Relaxed structures: Pm-3n Nb3Pt(100) on Cmcm YGe(001)

4 cells of Nb3Pt(100) on 5 of YGe(001), with [001] along [010]; the film is strained by +3.6% and +3.6% in the plane and −2.3% along its normal. The learned potential PET-MAD placed the film on the substrate, for up to three pairs of terminations. DFT then relaxed up to 6 Å on each side of the interface, with the rest of the substrate held and the rest of the film rigid, and the same atoms of each slab alone.

The interface (30 Ge, 60 Nb, 20 Pt and 30 Y atoms), relaxed in r2SCAN+rVV10:
140
Lattice="0 10.6851 0 -10.6909 5.3425 0 0 0 35.84" pbc="T T F"
Ge -8.549 4.721 6.661
Ge -4.272 4.721 6.661
Y -10.689 6.824 6.715
Y -6.413 6.824 6.715
Y -2.136 6.823 6.715
Ge -10.687 10.063 6.661
Ge -6.41 10.063 6.661
Ge -2.134 10.063 6.661
Y -8.551 12.166 6.715
Y -4.275 12.166 6.715
Y -6.412 3.929 8.662
Y -2.136 3.929 8.662
Ge -8.552 6.303 8.676
Ge -4.275 6.303 8.676
Y -8.55 9.272 8.662
Y -4.274 9.272 8.662
Ge -10.69 11.645 8.676
Ge -6.413 11.645 8.676
Ge -2.137 11.645 8.676
Y -10.688 14.614 8.662
Ge -8.552 4.486 10.697
Ge -4.276 4.486 10.697
Ge 0 4.486 10.697
Y -10.689 6.862 10.687
Y -6.412 6.862 10.687
Y -2.136 6.862 10.687
Ge -6.414 9.829 10.697
Ge -2.138 9.829 10.697
Y -8.55 12.205 10.687
Y -4.274 12.205 10.687
Ge -8.561 6.295 12.636
Y -0.001 9.234 12.646
Ge -2.132 11.638 12.638
Y -6.395 3.91 12.664
Y -2.113 3.921 12.672
Ge -4.268 6.305 12.694
Ge -0.002 6.312 12.699
Y -8.578 9.264 12.675
Y -4.3 9.252 12.664
Ge -6.429 11.647 12.697
Ge -8.526 4.437 14.616
Ge -4.226 4.532 14.649
Y -10.685 6.861 14.59
Y -6.468 6.869 14.644
Ge -2.16 9.773 14.613
Y -4.217 12.207 14.646
Y -2.104 6.838 14.741
Ge -10.684 9.812 14.741
Ge -6.456 9.88 14.659
Y -8.586 12.175 14.746
Ge -8.67 6.095 16.634
Ge -1.994 11.426 16.621
Y -10.687 14.596 16.575
Y -6.341 3.95 16.653
Ge -4.362 6.206 16.691
Y -4.346 9.306 16.677
Ge -6.317 11.569 16.714
Y -2.069 3.898 16.821
Y -8.613 9.209 16.843
Ge -0.003 6.304 17.124
Nb -3.953 12.466 17.92
Nb -6.673 7.069 17.956
Nb -2.383 7.354 18.068
Nb -8.323 12.705 18.071
Nb -9.372 5.404 19.244
Nb -1.356 10.757 19.242
Nb -4.06 5.202 19.27
Pt -0.015 8.143 19.319
Nb -6.693 10.533 19.284
Pt -0.036 2.779 19.451
Nb -1.354 5.387 19.504
Pt -4.933 8.095 19.492
Nb -9.374 10.727 19.495
Pt -5.758 13.346 19.472
Nb -6.74 5.152 19.679
Nb -4.021 10.609 19.69
Nb -7.974 7.976 20.338
Nb -2.779 2.659 20.359
Nb -2.543 7.916 20.628
Nb -8.186 13.258 20.628
Nb -0.027 1.333 21.808
Nb -0.026 9.388 21.806
Nb -5.298 3.994 21.901
Nb -0.021 3.997 21.879
Pt -8.144 5.338 21.935
Pt -2.73 5.328 21.908
Nb -5.407 6.652 21.863
Nb -0.029 6.674 21.869
Nb -5.439 9.341 21.919
Pt -8.018 10.664 21.906
Pt -2.594 10.673 21.933
Nb -5.352 11.989 21.885
Nb -2.665 2.659 23.099
Nb -8.078 8 23.091
Nb -2.709 8.014 23.174
Nb -8.045 13.359 23.179
Pt -0.027 2.669 24.389
Nb -9.387 5.344 24.386
Nb -6.702 5.341 24.386
Nb -4.041 5.344 24.386
Nb -1.356 5.341 24.386
Pt -5.373 8.012 24.389
Pt -0.027 8.012 24.389
Nb -9.387 10.686 24.386
Nb -6.702 10.684 24.386
Nb -4.041 10.686 24.386
Nb -1.356 10.684 24.386
Pt -5.373 13.354 24.389
Nb -2.706 2.675 25.712
Nb -8.052 8.017 25.712
Nb -2.706 8.017 25.712
Nb -8.052 13.36 25.712
Nb -0.037 1.338 26.856
Nb -5.384 4.019 26.858
Nb -0.038 4.019 26.858
Pt -8.052 5.343 26.855
Pt -2.706 5.343 26.855
Nb -5.382 6.68 26.856
Nb -0.037 6.68 26.856
Nb -5.384 9.362 26.858
Nb -0.038 9.362 26.858
Pt -8.052 10.686 26.855
Pt -2.706 10.686 26.855
Nb -5.382 12.023 26.856
Nb -2.713 2.687 28.319
Nb -8.058 8.03 28.319
Nb -2.713 8.03 28.319
Nb -8.058 13.372 28.319
Pt -5.398 2.696 29.208
Pt -0.052 2.696 29.208
Pt -5.398 8.039 29.208
Pt -0.052 8.039 29.208
Nb -9.377 5.378 29.256
Nb -6.71 5.371 29.262
Nb -4.031 5.378 29.256
Nb -1.365 5.371 29.262
Nb -9.377 10.72 29.256
Nb -6.71 10.713 29.262
Nb -4.031 10.72 29.256
Nb -1.365 10.713 29.262

The strained slab of Pm-3n Nb3Pt(100) alone (60 Nb and 20 Pt atoms), relaxed in r2SCAN+rVV10:
80
Lattice="0 10.6851 0 -10.6909 5.3425 0 0 0 24" pbc="T T F"
Nb -2.946 2.686 6.469
Nb -8.285 8.03 6.47
Nb -2.946 8.041 6.469
Nb -8.285 13.378 6.471
Pt -0.096 2.699 7.518
Pt -5.446 8.038 7.516
Pt -0.098 8.037 7.519
Pt -5.444 13.383 7.517
Nb -9.306 5.361 7.639
Nb -6.692 5.362 7.629
Nb -3.959 5.362 7.642
Nb -1.344 5.363 7.627
Nb -9.303 10.703 7.643
Nb -6.689 10.704 7.625
Nb -3.96 10.704 7.64
Nb -1.343 10.704 7.628
Nb -2.714 2.692 8.855
Nb -8.063 8.033 8.857
Nb -2.718 8.035 8.856
Nb -8.064 13.377 8.857
Nb -5.342 4.043 10.068
Pt -8.001 5.365 10.142
Pt -2.655 5.364 10.142
Nb -10.687 6.678 10.06
Nb -5.342 6.678 10.06
Nb -10.688 9.386 10.069
Nb -5.342 9.386 10.066
Pt -8.001 10.707 10.141
Pt -2.654 10.707 10.14
Nb -10.689 12.02 10.061
Nb -5.342 12.02 10.058
Nb -10.687 14.728 10.067
Nb -2.662 2.685 11.415
Nb -8.002 8.032 11.415
Nb -2.659 8.03 11.415
Nb -8.001 13.373 11.415
Pt -5.343 2.686 12.62
Nb -9.357 5.36 12.616
Nb -6.672 5.358 12.616
Nb -4.011 5.36 12.616
Nb -1.326 5.358 12.616
Pt -10.688 8.028 12.62
Pt -5.343 8.028 12.62
Nb -9.357 10.703 12.616
Nb -6.672 10.7 12.616
Nb -4.011 10.703 12.616
Nb -1.326 10.7 12.616
Pt -10.688 13.371 12.62
Nb -2.676 2.691 13.943
Nb -8.022 8.033 13.943
Nb -2.676 8.033 13.943
Nb -8.022 13.376 13.943
Nb -0.007 1.354 15.087
Nb -5.354 4.036 15.088
Nb -0.008 4.036 15.088
Pt -8.022 5.36 15.085
Pt -2.676 5.36 15.085
Nb -5.352 6.697 15.087
Nb -0.007 6.697 15.087
Nb -5.354 9.378 15.088
Nb -0.008 9.378 15.088
Pt -8.022 10.702 15.085
Pt -2.676 10.702 15.085
Nb -5.352 12.039 15.087
Nb -2.683 2.703 16.549
Nb -8.028 8.046 16.549
Nb -2.683 8.046 16.549
Nb -8.028 13.388 16.549
Pt -5.368 2.713 17.439
Pt -0.022 2.713 17.439
Pt -5.368 8.056 17.439
Pt -0.022 8.056 17.439
Nb -9.347 5.394 17.486
Nb -6.68 5.387 17.492
Nb -4.001 5.394 17.486
Nb -1.335 5.387 17.492
Nb -9.347 10.737 17.486
Nb -6.68 10.73 17.492
Nb -4.001 10.737 17.486
Nb -1.335 10.73 17.492

The interface (30 Ge, 60 Nb, 20 Pt and 30 Y atoms), relaxed in r2SCAN+rVV10:
140
Lattice="0 10.6851 0 -10.6909 5.3425 0 0 0 38.4" pbc="T T F"
Ge -8.549 4.721 7.618
Ge -4.272 4.721 7.618
Ge -10.687 10.063 7.618
Ge -6.41 10.063 7.618
Ge -2.134 10.063 7.618
Y -10.689 6.824 7.673
Y -6.413 6.824 7.673
Y -2.136 6.823 7.673
Y -8.551 12.166 7.673
Y -4.275 12.166 7.673
Y -6.412 3.929 9.619
Y -2.136 3.929 9.619
Ge -8.552 6.303 9.633
Ge -4.275 6.303 9.633
Y -8.55 9.272 9.619
Y -4.274 9.272 9.619
Ge -10.69 11.645 9.633
Ge -6.413 11.645 9.633
Ge -2.137 11.645 9.633
Y -10.688 14.614 9.619
Y -10.689 6.862 11.644
Y -6.412 6.862 11.644
Y -2.136 6.862 11.644
Y -8.55 12.205 11.644
Y -4.274 12.205 11.644
Ge -8.552 4.486 11.654
Ge -4.276 4.486 11.654
Ge 0 4.486 11.654
Ge -6.414 9.829 11.654
Ge -2.138 9.829 11.654
Y -6.399 3.899 13.577
Y -2.168 3.903 13.644
Ge -8.556 6.349 13.585
Ge -4.261 6.317 13.631
Ge -0.025 6.277 13.617
Y -4.25 9.245 13.645
Y -0.023 9.24 13.577
Y -8.556 9.25 13.618
Ge -6.394 11.621 13.616
Ge -2.159 11.658 13.63
Ge -8.553 4.508 15.446
Y -8.553 12.179 15.506
Y -0.017 1.519 15.598
Ge -4.36 4.398 15.63
Y -6.403 6.864 15.597
Ge -2.05 9.735 15.638
Ge -0.037 4.479 15.654
Y -2.139 6.778 15.717
Ge -6.374 9.823 15.657
Y -4.277 12.123 15.709
Y -6.703 3.854 17.5
Ge -8.557 6.333 17.53
Y -10.404 14.534 17.506
Ge -10.5 11.464 17.609
Ge -6.608 11.463 17.609
Y -2.417 3.721 17.749
Ge -4.463 6.069 17.651
Y -8.553 9.124 17.66
Y -4.011 9.071 17.746
Ge -1.957 11.41 17.654
Nb -0.262 1.823 19.484
Nb -6.156 7.157 19.486
Pt -8.557 11.472 19.485
Pt -3.073 5.996 19.732
Pt -3.344 11.33 19.738
Nb -0.344 4.548 19.848
Nb -0.706 7.234 19.8
Nb -5.708 12.585 19.792
Pt -8.557 5.582 19.852
Nb -6.075 9.896 19.852
Nb -5.49 4.569 19.983
Nb -0.919 9.914 19.987
Nb -8.546 13.834 20.775
Nb -3.023 3.209 20.874
Nb -8.553 8.565 20.855
Nb -3.396 8.551 20.872
Nb -9.873 11.127 22.133
Nb -7.234 11.129 22.126
Pt -0.523 3.044 22.219
Nb -9.896 5.847 22.218
Nb -7.207 5.849 22.219
Nb -4.535 5.799 22.17
Nb -1.844 5.834 22.227
Pt -5.89 8.392 22.216
Nb -1.875 11.141 22.166
Nb -4.574 11.172 22.23
Pt -5.944 3.094 22.261
Pt -0.463 8.439 22.262
Nb -3.191 3.143 23.397
Nb -8.551 8.498 23.397
Nb -3.221 8.486 23.395
Nb -8.55 13.832 23.385
Nb -0.538 1.778 24.712
Nb -5.882 4.459 24.713
Nb -0.537 4.459 24.713
Pt -8.555 5.788 24.712
Pt -3.209 5.788 24.712
Nb -5.883 7.12 24.712
Nb -0.538 7.12 24.712
Nb -5.882 9.802 24.713
Nb -0.537 9.802 24.713
Pt -8.555 11.131 24.712
Pt -3.209 11.131 24.712
Nb -5.883 12.463 24.712
Nb -3.201 3.118 25.953
Nb -8.547 8.461 25.953
Nb -3.201 8.461 25.953
Nb -8.547 13.803 25.953
Pt -5.88 3.116 27.221
Pt -0.534 3.116 27.221
Nb -9.894 5.787 27.247
Nb -4.549 5.787 27.247
Pt -5.88 8.459 27.221
Pt -0.534 8.459 27.221
Nb -9.894 11.13 27.247
Nb -4.549 11.13 27.247
Nb -7.212 5.787 27.252
Nb -1.867 5.787 27.252
Nb -7.212 11.13 27.252
Nb -1.867 11.13 27.252
Nb -3.212 3.113 28.48
Nb -8.557 8.456 28.48
Nb -3.212 8.456 28.48
Nb -8.557 13.798 28.48
Nb -0.546 1.79 29.659
Nb -5.883 4.452 29.659
Nb -0.538 4.452 29.659
Nb -5.891 7.133 29.659
Nb -0.546 7.133 29.659
Nb -5.883 9.794 29.659
Nb -0.538 9.794 29.659
Nb -5.891 12.475 29.659
Pt -8.559 5.781 29.766
Pt -3.213 5.781 29.766
Pt -8.559 11.123 29.766
Pt -3.213 11.123 29.766
Nb -3.225 3.112 30.821
Nb -8.571 8.454 30.821
Nb -3.225 8.454 30.821
Nb -8.571 13.797 30.821

The strained slab of Pm-3n Nb3Pt(100) alone (60 Nb and 20 Pt atoms), relaxed in r2SCAN+rVV10:
80
Lattice="0 10.6851 0 -10.6909 5.3425 0 0 0 24" pbc="T T F"
Nb -0.544 1.76 6.464
Nb -5.883 4.495 6.458
Nb -0.539 4.484 6.465
Nb -5.887 7.088 6.456
Nb -0.542 7.103 6.464
Nb -5.881 9.837 6.458
Nb -0.535 9.827 6.465
Nb -5.889 12.431 6.456
Pt -8.557 5.803 6.575
Pt -3.213 5.783 6.575
Pt -8.558 11.142 6.575
Pt -3.213 11.125 6.575
Nb -3.219 3.112 7.445
Nb -8.563 8.471 7.445
Nb -3.219 8.455 7.445
Nb -8.562 13.813 7.445
Pt -5.89 3.122 8.848
Pt -5.891 8.464 8.848
Pt -0.543 3.116 8.857
Nb -9.915 5.785 8.911
Nb -7.205 5.795 8.915
Nb -4.569 5.792 8.914
Nb -1.858 5.79 8.912
Pt -0.544 8.459 8.857
Nb -9.915 11.128 8.911
Nb -7.205 11.137 8.915
Nb -4.57 11.134 8.915
Nb -1.859 11.134 8.912
Nb -3.215 3.115 10.048
Nb -8.561 8.467 10.049
Nb -3.215 8.457 10.048
Nb -8.562 13.809 10.049
Nb -0.545 1.781 11.378
Nb -5.889 4.462 11.379
Nb -0.544 4.462 11.379
Pt -8.562 5.791 11.378
Pt -3.216 5.791 11.378
Nb -5.89 7.123 11.378
Nb -0.545 7.123 11.378
Nb -5.889 9.804 11.379
Nb -0.544 9.804 11.379
Pt -8.562 11.133 11.378
Pt -3.216 11.133 11.378
Nb -5.89 12.466 11.378
Nb -3.208 3.121 12.619
Nb -8.554 8.463 12.619
Nb -3.208 8.463 12.619
Nb -8.554 13.806 12.619
Pt -5.887 3.119 13.887
Pt -0.541 3.119 13.887
Nb -9.901 5.79 13.913
Nb -7.219 5.79 13.918
Nb -4.556 5.79 13.913
Nb -1.874 5.79 13.918
Pt -5.887 8.461 13.887
Pt -0.541 8.461 13.887
Nb -9.901 11.132 13.913
Nb -7.219 11.133 13.918
Nb -4.556 11.132 13.913
Nb -1.874 11.133 13.918
Nb -3.219 3.116 15.146
Nb -8.564 8.458 15.146
Nb -3.219 8.458 15.146
Nb -8.564 13.801 15.146
Nb -0.553 1.793 16.325
Nb -5.89 4.455 16.325
Nb -0.545 4.455 16.325
Nb -5.898 7.136 16.325
Nb -0.553 7.136 16.325
Nb -5.89 9.797 16.325
Nb -0.545 9.797 16.325
Nb -5.898 12.478 16.325
Pt -8.566 5.784 16.432
Pt -3.22 5.784 16.432
Pt -8.566 11.126 16.432
Pt -3.22 11.126 16.432
Nb -3.232 3.115 17.487
Nb -8.578 8.457 17.487
Nb -3.232 8.457 17.487
Nb -8.578 13.8 17.487
